Relaxed structures: Fe(110) on S-ended Ti2SC(0001) (211 MAX structure)

The metal film is strained to fit the substrate, and the learned potential PET-MAD placed it. DFT then relaxed the substrate's upper half and the film's two nearest planes, with the rest of the film rigid.

The strained film alone (32 Fe atoms), relaxed in r2SCAN+rVV10:
32
Lattice="4.7932 -2.7673 0 1.5977 8.302 0 0 0 28.1458" pbc="T T F"
Fe 4.197 -2.056 17.106
Fe 1.801 -0.673 17.106
Fe 3.998 0.365 17.106
Fe 1.601 1.749 17.106
Fe 3.798 2.787 17.106
Fe 5.995 3.824 17.106
Fe 1.401 4.17 17.106
Fe 3.598 5.208 17.106
Fe 2.999 -1.364 19.157
Fe 5.196 -0.327 19.157
Fe 0.602 0.019 19.157
Fe 2.799 1.057 19.157
Fe 4.996 2.095 19.157
Fe 2.6 3.479 19.157
Fe 4.796 4.516 19.157
Fe 2.4 5.9 19.157
Fe 4.204 -2.044 21.217
Fe 1.807 -0.661 21.217
Fe 4.004 0.377 21.217
Fe 1.607 1.761 21.217
Fe 3.804 2.798 21.217
Fe 6.001 3.836 21.217
Fe 1.408 4.182 21.217
Fe 3.604 5.22 21.217
Fe 3.005 -1.353 23.235
Fe 5.202 -0.315 23.235
Fe 0.609 0.031 23.235
Fe 2.806 1.069 23.235
Fe 5.002 2.106 23.235
Fe 2.606 3.49 23.235
Fe 4.803 4.528 23.235
Fe 2.406 5.912 23.235

The substrate's slab alone (10 C, 10 S and 20 Ti atoms), relaxed in r2SCAN+rVV10:
40
Lattice="4.7932 -2.7673 0 1.5977 8.302 0 0 0 28.1458" pbc="T T F"
Ti 3.195 -1.845 5.5
Ti 1.597 0.923 5.5
Ti 4.793 0.923 5.5
Ti 3.195 3.69 5.5
Ti 1.597 6.457 5.5
C 0 0 6.503
C 3.195 0 6.503
C 1.598 2.768 6.503
C 4.793 2.768 6.503
C 3.195 5.535 6.503
Ti 1.598 -0.922 7.686
Ti 4.793 -0.922 7.686
Ti 3.196 1.845 7.686
Ti 1.598 4.612 7.686
Ti 4.793 4.612 7.686
S 3.195 -1.845 9.363
S 1.598 0.922 9.363
S 4.793 0.922 9.363
S 3.196 3.69 9.363
S 1.598 6.457 9.363
Ti 1.598 -0.923 11.068
Ti 4.793 -0.923 11.068
Ti 3.195 1.845 11.068
Ti 1.597 4.612 11.068
Ti 4.793 4.612 11.069
C 4.792 -2.767 12.156
C 3.195 0.001 12.156
C 1.598 2.768 12.157
C 4.793 2.767 12.156
C 3.195 5.534 12.156
Ti 3.195 -1.844 13.412
Ti 1.599 0.922 13.412
Ti 4.794 0.92 13.413
Ti 3.198 3.691 13.413
Ti 1.599 6.455 13.412
S 4.79 -0.92 14.919
S 3.191 1.843 14.92
S 1.594 4.614 14.919
S 4.786 4.608 14.919
S 3.194 7.379 14.916
